Relaxed surfaces of WS4B2 (P3m1)

Miller indices refer to the conventional cell with roughly a = 3.1 Å, c = 13.1 Å. A slab's termination, or an adsorbate's site, needn't be the most stable one. Unless it was free, the lattice is the bulk crystal's, which may come from another functional.

A (0001) slab (2 B, 4 S and 1 W atoms), relaxed in r2SCAN+rVV10 with the first 3 atoms held:
7
Lattice="3.1079 0 0 -1.5539 2.6915 0 0 0 24.5469" pbc="T T F"
B 0 1.794 9.889
S 1.554 0.897 10.711
S 0 1.794 14.008
S 0 0 7.37
B 0 1.794 8.192
W 0 0 15.592
S 0 1.794 17.177

A (11-20) slab (16 B, 32 S and 8 W atoms), relaxed in r2SCAN+rVV10:
56
Lattice="5.383 0 0 0 13.0705 0 0 0 25.6175" pbc="T T F"
S 1.762 1.59 7.102
S 1.743 11.484 7.107
S 0.025 4.901 7.41
S 3.556 8.176 7.416
W 0.172 0.011 7.496
B 1.568 5.742 7.801
B 2.014 7.334 7.804
W 2.747 0.003 8.718
S 4.448 1.63 8.862
S 4.449 11.453 8.856
S 2.729 4.805 8.971
B 4.508 5.687 8.958
B 4.456 7.381 8.96
S 0.852 8.264 8.978
W 5.339 0.004 10.418
S 1.806 1.533 10.378
S 1.805 11.544 10.377
S 0.001 4.853 10.518
B 1.781 5.673 10.534
B 1.8 7.386 10.535
S 3.58 8.206 10.523
W 2.696 0.002 12.013
S 4.492 1.577 12.027
S 2.695 4.849 12.044
B 4.491 5.678 12.044
B 4.473 7.376 12.045
S 0.886 8.207 12.046
S 4.493 11.5 12.025
W 0.005 0.002 13.605
S 1.801 1.577 13.591
S 0.003 4.849 13.574
B 1.8 5.678 13.573
B 1.782 7.376 13.573
S 3.578 8.207 13.572
S 1.801 11.5 13.592
S 2.693 4.853 15.099
B 4.472 5.673 15.084
B 4.491 7.386 15.082
S 0.888 8.206 15.094
W 2.647 0.004 15.199
S 4.498 1.533 15.24
S 4.497 11.544 15.241
S 0.037 4.805 16.646
S 3.544 8.264 16.639
B 1.817 5.687 16.66
B 1.764 7.381 16.657
S 1.757 1.63 16.755
S 1.758 11.453 16.761
W 0.056 0.003 16.9
B 4.259 5.742 17.816
B 4.705 7.334 17.814
W 2.864 0.011 18.121
S 2.717 4.901 18.207
S 0.865 8.176 18.202
S 4.454 1.59 18.515
S 4.435 11.484 18.51
